Relaxed structures: Pm-3m Ti3AlN(110) on P2/c ZnWO4(110)

3 cells of Ti3AlN(110) on 2 of ZnWO4(110), with [1-11] along [1-10]; the film is strained by +3.3% and −2.5% in the plane and −0.1% along its normal. The learned potential PET-MAD placed the film on the substrate, for up to three pairs of terminations. DFT then relaxed up to 6 Å on each side of the interface, with the rest of the substrate held and the rest of the film rigid, and the same atoms of each slab alone.

The interface (12 Al, 12 N, 80 O, 36 Ti, 20 W and 20 Zn atoms), relaxed in r2SCAN+rVV10:
180
Lattice="-0.0391 7.3543 0 -9.8166 0 0 0 0 43.2" pbc="T T F"
O -9.085 0.321 6.868
O -4.176 0.321 6.868
O -6.92 6.488 8.098
O -2.012 6.488 8.098
W -8.402 0.09 8.398
W -3.494 0.09 8.398
O -7.724 1.824 8.749
O -2.816 1.824 8.749
O -9.292 5.501 8.784
O -4.384 5.501 8.784
Zn -8.389 3.778 8.977
Zn -3.481 3.778 8.977
O -5.066 0.366 9.582
O -0.158 0.366 9.582
O -6.588 4.178 9.586
O -1.679 4.178 9.586
W -5.995 5.893 9.869
W -1.087 5.893 9.869
Zn -6.116 2.008 9.955
Zn -1.208 2.008 9.955
O -7.509 6.775 10.488
O -2.6 6.775 10.488
O -9.284 3.026 10.604
O -4.375 3.026 10.604
O -5.266 5.697 11.513
O -0.357 5.697 11.513
O -6.985 1.99 11.73
O -2.077 1.99 11.73
W -8.535 2.971 12.248
W -3.626 2.971 12.248
Zn -8.522 6.643 12.188
Zn -3.614 6.643 12.188
O -7.772 4.571 12.436
O -2.864 4.571 12.436
O -9.439 1.061 12.489
O -4.531 1.061 12.489
O -5.175 3.277 13.287
O -0.266 3.277 13.287
O -6.857 7.103 13.32
O -1.949 7.103 13.32
W -6.077 1.366 13.541
W -1.168 1.366 13.541
Zn -6.096 5.064 13.525
Zn -1.188 5.064 13.525
O -7.629 2.349 14.047
O -2.72 2.349 14.047
O -9.311 6.029 14.2
O -4.403 6.029 14.2
O -5.335 1.265 15.171
O -0.427 1.265 15.171
O -7.018 4.945 15.323
O -2.11 4.945 15.323
Zn -8.55 2.23 15.846
Zn -3.642 2.23 15.846
W -8.57 5.928 15.829
W -3.662 5.928 15.829
O -7.79 0.191 16.051
O -2.881 0.191 16.051
O -9.472 4.017 16.083
O -4.564 4.017 16.083
O -6.857 2.702 16.925
O -1.949 2.702 16.925
O -5.214 6.23 16.893
O -0.305 6.23 16.893
Zn -6.096 0.663 17.13
Zn -1.188 0.663 17.13
W -6.116 4.32 17.147
W -1.208 4.32 17.147
O -7.668 5.303 17.652
O -2.759 5.303 17.652
O -9.311 1.629 17.805
O -4.403 1.629 17.805
O -5.375 4.219 18.776
O -0.466 4.219 18.776
O -7.018 0.544 18.929
O -2.11 0.544 18.929
W -8.57 1.528 19.434
W -3.662 1.528 19.434
Zn -8.589 5.184 19.451
Zn -3.681 5.184 19.451
O -7.829 3.145 19.656
O -2.92 3.145 19.656
O -9.511 6.971 19.689
O -4.603 6.971 19.689
O -5.208 1.842 20.494
O -0.307 1.826 20.492
O -2.012 5.631 20.544
O -6.889 5.622 20.56
Zn -1.213 3.616 20.745
W -1.249 7.243 20.739
Zn -6.116 3.622 20.772
W -6.16 7.25 20.75
O -7.674 0.877 21.23
O -2.756 0.897 21.232
O -9.323 4.613 21.435
O -4.4 4.625 21.55
O -5.46 7.212 22.375
O -0.608 7.151 22.388
O -6.944 3.511 22.62
O -2.058 3.539 22.604
Zn -8.648 0.59 22.926
Zn -3.722 0.655 22.899
W -8.602 4.319 23.049
O -9.325 2.488 23.102
W -3.68 4.272 23.145
O -4.473 2.518 23.176
O -8.062 6.015 23.507
O -3.348 6.03 23.78
O -2.402 1.115 24.26
O -7.294 1.19 24.25
W -1.035 2.518 24.337
O -0.304 4.508 24.27
W -6.016 2.615 24.39
O -5.157 4.525 24.494
O -7.639 3.695 24.931
Zn -1.855 6.681 24.898
O -9.736 0.928 25.047
O -2.713 3.51 24.975
Zn -7.088 6.72 25.101
O -4.943 1.17 25.303
Ti -4.48 6.481 25.791
Ti -8.294 2.077 25.908
Ti -3.091 1.766 26.105
Ti -1.221 4.255 26.101
Ti -6.329 4.384 26.307
Ti -9.665 6.923 26.484
Ti -5.69 1.712 27.137
N -4.014 0.43 27.488
N -7.293 2.955 27.548
Al -0.797 1.844 27.618
Al -3.996 4.149 27.637
Al -7.298 6.563 27.627
Ti -2.349 6.658 27.595
N -0.665 5.429 27.653
Ti -8.866 4.204 27.869
Ti -8.11 1.516 28.832
Ti -4.926 6.518 28.87
Ti -3.315 1.697 29.018
Ti -1.656 4.164 29.015
Ti -6.424 3.978 29.165
Ti -9.835 6.568 29.222
N -8.877 0.546 30.485
Al -5.667 1.66 30.453
Ti -0.754 1.725 30.483
N -2.399 2.941 30.471
Al -8.931 4.172 30.539
Ti -4.03 4.163 30.538
N -5.645 5.414 30.457
Ti -7.348 6.535 30.495
Al -2.443 6.646 30.475
Ti -8.095 1.766 31.932
Ti -3.18 1.758 31.928
Ti -6.465 4.209 31.928
Ti -1.564 4.218 31.932
Ti -9.751 6.66 31.928
Ti -4.849 6.669 31.932
Ti -5.641 1.762 33.327
Ti -8.926 4.213 33.327
Ti -2.395 6.665 33.327
N -3.995 0.539 33.385
Al -0.73 1.765 33.388
N -7.28 2.991 33.385
Al -4.015 4.217 33.388
N -0.749 5.442 33.385
Al -7.3 6.668 33.388
Ti -3.194 1.702 34.907
Ti -8.088 1.823 34.905
Ti -6.479 4.154 34.907
Ti -1.557 4.274 34.905
Ti -9.764 6.605 34.907
Ti -4.842 6.726 34.905
Al -5.639 1.768 36.145
Al -8.925 4.219 36.145
Al -2.393 6.67 36.145
N -8.899 0.535 36.175
N -2.367 2.986 36.175
N -5.652 5.438 36.175
Ti -0.73 1.763 36.358
Ti -4.015 4.214 36.358
Ti -7.3 6.666 36.358

The strained slab of Pm-3m Ti3AlN(110) alone (12 Al, 12 N and 36 Ti atoms), relaxed in r2SCAN+rVV10:
60
Lattice="-0.0391 7.3543 0 -9.8166 0 0 0 0 24" pbc="T T F"
Ti -8.004 1.734 6.989
Ti -3.168 1.769 6.983
Ti -6.454 4.22 6.983
Ti -1.472 4.186 6.989
Ti -4.758 6.637 6.989
Ti -9.739 6.672 6.983
Al -0.677 1.752 8.216
Al -3.962 4.203 8.216
Al -7.247 6.655 8.216
N -3.944 0.526 8.294
N -7.229 2.978 8.294
N -0.697 5.429 8.294
Ti -5.584 1.755 8.425
Ti -8.87 4.206 8.425
Ti -2.338 6.657 8.425
Ti -3.13 1.749 9.753
Ti -8.039 1.759 9.759
Ti -6.415 4.201 9.753
Ti -1.507 4.21 9.759
Ti -9.701 6.652 9.753
Ti -4.792 6.662 9.759
N -8.851 0.524 11.191
Ti -0.678 1.75 11.226
Al -5.586 1.75 11.194
N -2.32 2.976 11.191
Al -8.871 4.202 11.194
Ti -3.963 4.201 11.226
N -5.605 5.427 11.191
Ti -7.248 6.652 11.226
Al -2.34 6.653 11.194
Ti -3.129 1.742 12.645
Ti -8.044 1.751 12.65
Ti -6.415 4.194 12.645
Ti -1.513 4.202 12.65
Ti -9.7 6.645 12.645
Ti -4.798 6.654 12.65
Ti -5.59 1.746 14.044
Ti -8.875 4.198 14.044
Ti -2.344 6.649 14.044
N -3.944 0.524 14.102
Al -0.679 1.75 14.105
N -7.229 2.975 14.102
Al -3.964 4.201 14.105
N -0.698 5.427 14.102
Al -7.249 6.653 14.105
Ti -3.143 1.687 15.624
Ti -8.037 1.807 15.622
Ti -6.428 4.138 15.624
Ti -1.506 4.259 15.622
Ti -9.713 6.59 15.624
Ti -4.791 6.71 15.622
N -8.848 0.519 16.892
Al -5.588 1.752 16.862
N -2.316 2.971 16.892
Al -8.874 4.204 16.862
N -5.601 5.422 16.892
Al -2.342 6.655 16.862
Ti -0.679 1.748 17.075
Ti -3.964 4.199 17.075
Ti -7.249 6.65 17.075

The interface (12 Al, 12 N, 80 O, 36 Ti, 20 W and 20 Zn atoms), relaxed in r2SCAN+rVV10:
180
Lattice="-0.0391 7.3543 0 -9.8166 0 0 0 0 43.2" pbc="T T F"
O -6.193 1.726 7.002
O -1.285 1.726 7.002
O -5.586 4.654 7.234
O -0.678 4.654 7.234
W -6.214 3.131 8.005
W -1.306 3.131 8.005
Zn -5.754 6.286 8.101
Zn -0.846 6.286 8.101
O -7.893 3.531 8.401
O -2.985 3.531 8.401
O -9.196 0.104 8.514
O -4.288 0.104 8.514
O -5.377 2.743 9.575
O -0.469 2.743 9.575
O -6.985 6.388 9.615
O -2.077 6.388 9.615
W -8.498 0.027 10.141
W -3.589 0.027 10.141
Zn -8.591 3.642 10.219
Zn -3.683 3.642 10.219
O -7.76 1.621 10.402
O -2.852 1.621 10.402
O -9.487 5.458 10.37
O -4.578 5.458 10.37
O -5.144 0.314 11.211
O -0.236 0.314 11.211
O -6.857 4.178 11.27
O -1.949 4.178 11.27
Zn -6.064 2.11 11.441
Zn -1.155 2.11 11.441
W -6.091 5.77 11.498
W -1.183 5.77 11.498
O -7.644 6.737 11.972
O -2.736 6.737 11.972
O -9.28 3.071 12.149
O -4.372 3.071 12.149
O -5.335 5.665 13.112
O -0.427 5.665 13.112
O -6.979 1.991 13.264
O -2.071 1.991 13.264
W -8.531 2.974 13.77
W -3.623 2.974 13.77
Zn -8.55 6.631 13.787
Zn -3.642 6.631 13.787
O -9.433 1.063 14.024
O -4.525 1.063 14.024
O -7.79 4.592 13.991
O -2.881 4.592 13.991
O -5.175 3.277 14.833
O -0.266 3.277 14.833
O -6.857 7.103 14.866
O -1.949 7.103 14.866
W -6.077 1.366 15.088
W -1.168 1.366 15.088
Zn -6.096 5.064 15.07
Zn -1.188 5.064 15.07
O -7.629 2.349 15.593
O -2.72 2.349 15.593
O -9.311 6.029 15.745
O -4.403 6.029 15.745
O -5.335 1.265 16.717
O -0.427 1.265 16.717
O -7.018 4.945 16.869
O -2.11 4.945 16.869
Zn -8.55 2.23 17.392
Zn -3.642 2.23 17.392
W -8.57 5.928 17.375
W -3.662 5.928 17.375
O -7.79 0.191 17.597
O -2.881 0.191 17.597
O -9.472 4.017 17.629
O -4.564 4.017 17.629
O -5.214 6.23 18.439
O -0.305 6.23 18.439
O -6.857 2.702 18.471
O -1.949 2.702 18.471
Zn -6.096 0.663 18.676
Zn -1.188 0.663 18.676
W -6.116 4.32 18.693
W -1.208 4.32 18.693
O -7.668 5.303 19.198
O -2.759 5.303 19.198
O -9.311 1.629 19.351
O -4.403 1.629 19.351
O -5.405 4.227 20.326
O -0.442 4.253 20.305
O -7.043 0.577 20.441
O -2.113 0.47 20.467
Zn -8.571 5.206 20.916
W -3.705 1.501 20.993
W -8.545 1.585 20.966
Zn -3.754 5.093 21.091
O -2.89 3.074 21.238
O -7.879 3.232 21.207
O -4.648 6.943 21.297
O -9.505 6.96 21.252
O -5.246 1.856 21.983
O -2.027 5.51 22.095
O -0.254 1.865 22.202
O -7.032 5.698 22.214
W -1.294 7.152 22.178
Zn -6.205 3.613 22.403
W -6.197 7.324 22.353
O -7.671 1.012 22.698
Zn -1.491 3.552 22.653
O -2.733 0.878 22.757
O -4.521 4.386 23.017
O -0.757 7.112 23.93
O -5.423 0.123 23.964
Zn -9.175 1.821 24.038
O -7.401 3.212 24.046
O -0.039 4.374 23.952
O -2.393 3.451 24.529
O -8.226 6.731 24.553
Zn -2.331 0.739 24.675
W -8.146 4.905 24.72
W -4.184 4.479 24.873
O -6.095 5.324 24.925
O -2.913 5.899 25.38
Ti -1.142 4.655 25.598
O -5.307 2.822 25.744
Ti -4.781 6.869 25.724
Ti -7.422 2.365 25.842
Ti -9.471 7.192 25.872
Ti -3.26 2.428 26.213
Ti -6.111 4.626 26.67
Ti -2.322 6.952 27.126
N -3.94 0.736 27.341
Al -0.646 2.088 27.339
Ti -8.73 4.614 27.341
N -0.665 5.783 27.283
Al -7.204 7.018 27.56
Ti -5.537 1.902 27.687
N -7.176 3.205 27.665
Al -3.809 4.448 27.753
Ti -1.419 4.359 28.745
Ti -4.708 6.706 28.797
Ti -8.181 1.969 28.877
Ti -9.756 6.887 28.892
Ti -3.085 1.841 28.995
Ti -6.402 4.304 29.237
N -2.235 3.259 30.333
Al -2.302 6.882 30.339
N -8.825 0.783 30.377
Al -5.519 1.974 30.438
Ti -0.674 1.977 30.411
Al -8.871 4.492 30.373
N -5.519 5.734 30.412
Ti -7.216 6.911 30.363
Ti -3.904 4.401 30.501
Ti -7.973 2.066 31.843
Ti -3.058 2.058 31.838
Ti -6.343 4.509 31.838
Ti -1.441 4.518 31.843
Ti -9.628 6.961 31.838
Ti -4.727 6.969 31.843
Ti -5.518 2.062 33.238
Ti -8.803 4.513 33.238
Ti -2.272 6.965 33.238
N -3.872 0.839 33.295
Al -0.607 2.066 33.298
N -7.157 3.291 33.295
Al -3.892 4.517 33.298
N -0.626 5.742 33.295
Al -7.177 6.968 33.298
Ti -3.071 2.002 34.817
Ti -7.965 2.123 34.816
Ti -6.356 4.454 34.817
Ti -1.434 4.574 34.816
Ti -9.642 6.905 34.817
Ti -4.719 7.026 34.816
N -8.776 0.835 36.085
Al -5.517 2.068 36.055
N -2.244 3.286 36.085
Al -8.802 4.519 36.055
N -5.53 5.738 36.085
Al -2.271 6.971 36.055
Ti -0.607 2.063 36.269
Ti -3.892 4.515 36.269
Ti -7.178 6.966 36.269

The interface (12 Al, 12 N, 80 O, 36 Ti, 20 W and 20 Zn atoms), relaxed in r2SCAN+rVV10:
180
Lattice="-0.0391 7.3543 0 -9.8166 0 0 0 0 43.2" pbc="T T F"
O -9.085 0.321 6.511
O -4.176 0.321 6.511
O -6.92 6.488 7.741
O -2.012 6.488 7.741
W -8.402 0.09 8.041
W -3.494 0.09 8.041
O -7.724 1.824 8.392
O -2.816 1.824 8.392
O -9.292 5.501 8.428
O -4.384 5.501 8.428
Zn -8.389 3.778 8.621
Zn -3.481 3.778 8.621
O -5.066 0.366 9.225
O -0.158 0.366 9.225
O -6.588 4.178 9.229
O -1.679 4.178 9.229
W -5.995 5.893 9.513
W -1.087 5.893 9.513
Zn -6.116 2.008 9.598
Zn -1.208 2.008 9.598
O -7.509 6.775 10.131
O -2.6 6.775 10.131
O -9.284 3.026 10.247
O -4.375 3.026 10.247
O -5.266 5.697 11.156
O -0.357 5.697 11.156
O -6.985 1.99 11.373
O -2.077 1.99 11.373
Zn -8.522 6.643 11.831
Zn -3.614 6.643 11.831
W -8.535 2.971 11.891
W -3.626 2.971 11.891
O -9.439 1.061 12.133
O -4.531 1.061 12.133
O -7.772 4.571 12.079
O -2.864 4.571 12.079
O -5.175 3.277 12.931
O -0.266 3.277 12.931
O -6.857 7.103 12.963
O -1.949 7.103 12.963
W -6.077 1.366 13.185
W -1.168 1.366 13.185
Zn -6.096 5.064 13.168
Zn -1.188 5.064 13.168
O -7.629 2.349 13.691
O -2.72 2.349 13.691
O -9.311 6.029 13.843
O -4.403 6.029 13.843
O -5.335 1.265 14.815
O -0.427 1.265 14.815
O -7.018 4.945 14.967
O -2.11 4.945 14.967
Zn -8.55 2.23 15.489
Zn -3.642 2.23 15.489
W -8.57 5.928 15.473
W -3.662 5.928 15.473
O -7.79 0.191 15.694
O -2.881 0.191 15.694
O -9.472 4.017 15.727
O -4.564 4.017 15.727
O -5.214 6.23 16.536
O -0.305 6.23 16.536
O -6.857 2.702 16.569
O -1.949 2.702 16.569
Zn -6.096 0.663 16.773
Zn -1.188 0.663 16.773
W -6.116 4.32 16.79
W -1.208 4.32 16.79
O -7.668 5.303 17.296
O -2.759 5.303 17.296
O -9.311 1.629 17.448
O -4.403 1.629 17.448
O -5.375 4.219 18.42
O -0.466 4.219 18.42
O -7.018 0.544 18.572
O -2.11 0.544 18.572
W -8.57 1.528 19.078
W -3.662 1.528 19.078
Zn -8.589 5.184 19.095
Zn -3.681 5.184 19.095
O -7.829 3.145 19.299
O -2.92 3.145 19.299
O -9.511 6.971 19.332
O -4.603 6.971 19.332
O -5.215 1.826 20.129
O -0.306 1.817 20.132
O -2.022 5.66 20.146
O -6.91 5.639 20.201
Zn -1.21 3.633 20.343
Zn -6.123 3.632 20.386
W -6.147 7.247 20.404
W -1.243 7.25 20.383
O -7.665 0.863 20.89
O -2.74 0.919 20.868
O -9.415 4.579 21.165
O -4.431 4.641 21.171
O -5.447 7.175 22.046
O -7.039 3.463 22.14
O -0.625 7.099 22.055
O -2.088 3.627 22.193
Zn -3.669 0.731 22.541
Zn -8.578 0.476 22.603
O -4.56 2.516 22.712
O -9.401 2.243 22.772
W -8.819 4.214 22.833
W -3.706 4.426 22.792
O -3.122 6.13 23.153
O -8.137 6.088 23.438
W -6.217 2.622 23.669
O -2.146 1.314 23.799
W -0.994 3.071 23.802
O -7.006 1.041 23.899
O -5.245 4.639 23.933
O -0.374 4.942 24.097
Zn -1.515 6.828 24.126
Zn -6.435 6.47 24.41
O -7.709 3.717 24.585
O -2.784 3.664 24.616
O -4.909 2.132 25.173
Ti -9.164 6.058 25.375
Ti -3.032 1.791 25.462
O -0.141 2.608 25.52
Ti -5.997 3.993 25.743
Ti -8.616 3.731 26.58
N -3.539 0.324 26.799
Ti -5.278 1.373 26.949
Al -0.334 1.426 26.899
N -0.269 5.188 26.884
Ti -1.867 6.568 26.907
N -6.858 2.735 27.023
Al -6.848 6.321 27.016
Al -3.499 4.032 27.109
Ti -4.293 6.349 28.217
Ti -7.682 1.454 28.274
Ti -1.156 4.081 28.332
Ti -2.825 1.661 28.359
Ti -9.22 6.378 28.382
Ti -5.95 3.905 28.502
Ti -0.244 1.569 29.722
N -8.408 0.334 29.81
Al -5.155 1.558 29.811
N -1.864 2.806 29.813
Al -8.435 4.008 29.804
N -5.134 5.296 29.807
Ti -6.788 6.472 29.819
Al -1.896 6.498 29.772
Ti -3.521 4.031 29.947
Ti -7.586 1.608 31.264
Ti -2.679 1.609 31.264
Ti -5.964 4.06 31.264
Ti -1.055 4.059 31.264
Ti -9.249 6.511 31.264
Ti -4.34 6.511 31.264
N -3.479 0.362 32.718
Ti -5.144 1.557 32.668
Al -0.266 1.553 32.706
N -6.764 2.814 32.718
Ti -8.43 4.009 32.668
Al -3.551 4.004 32.706
N -0.232 5.265 32.718
Al -6.837 6.456 32.706
Ti -1.898 6.46 32.668
Ti -7.657 1.467 34.04
Ti -1.126 3.919 34.04
Ti -4.411 6.37 34.04
Ti -2.749 1.438 34.332
Ti -6.034 3.889 34.332
Ti -9.319 6.341 34.332
Al -5.213 1.43 35.482
Al -8.499 3.882 35.482
Al -1.967 6.333 35.482
Ti -0.303 1.485 35.562
Ti -3.588 3.936 35.562
Ti -6.873 6.388 35.562
N -8.449 0.292 35.674
N -1.917 2.743 35.674
N -5.203 5.195 35.674
Ti -7.571 1.634 36.685
Ti -1.04 4.085 36.685
Ti -4.325 6.537 36.685

The strained slab of Pm-3m Ti3AlN(110) alone (12 Al, 12 N and 36 Ti atoms), relaxed in r2SCAN+rVV10:
60
Lattice="-0.0391 7.3543 0 -9.8166 0 0 0 0 24" pbc="T T F"
Ti -2.656 1.5 6.548
Ti -5.942 3.951 6.548
Ti -9.227 6.403 6.548
N -3.521 0.153 7.551
N -6.806 2.604 7.552
N -0.274 5.056 7.551
Ti -5.19 1.356 7.719
Ti -8.476 3.807 7.719
Ti -1.944 6.26 7.72
Al -0.302 1.297 7.756
Al -3.587 3.748 7.756
Al -6.872 6.2 7.756
Ti -7.637 1.336 8.923
Ti -1.106 3.789 8.924
Ti -4.391 6.24 8.924
Ti -2.733 1.343 9.22
Ti -6.018 3.794 9.22
Ti -9.303 6.245 9.22
N -8.365 0.268 10.526
Al -5.142 1.449 10.527
N -1.834 2.719 10.526
Al -8.427 3.9 10.527
N -5.119 5.171 10.526
Al -1.896 6.352 10.527
Ti -0.21 1.468 10.584
Ti -3.495 3.919 10.585
Ti -6.78 6.37 10.585
Ti -7.554 1.529 12
Ti -2.647 1.53 12
Ti -5.932 3.981 12
Ti -1.023 3.981 12
Ti -9.217 6.433 12
Ti -4.308 6.432 12
Ti -5.112 1.479 13.404
Al -0.234 1.474 13.442
Ti -8.397 3.93 13.404
Al -3.519 3.925 13.442
Al -6.805 6.377 13.442
Ti -1.866 6.381 13.404
N -3.447 0.284 13.454
N -6.732 2.735 13.454
N -0.2 5.187 13.454
Ti -7.625 1.389 14.776
Ti -1.094 3.84 14.776
Ti -4.379 6.292 14.776
Ti -2.717 1.359 15.067
Ti -6.002 3.811 15.067
Ti -9.287 6.262 15.067
Al -5.181 1.352 16.218
Al -8.467 3.803 16.218
Al -1.935 6.255 16.218
Ti -0.271 1.406 16.297
Ti -3.556 3.857 16.297
Ti -6.841 6.309 16.297
N -8.417 0.213 16.41
N -1.885 2.665 16.41
N -5.171 5.116 16.41
Ti -7.54 1.555 17.421
Ti -1.008 4.006 17.421
Ti -4.293 6.458 17.421
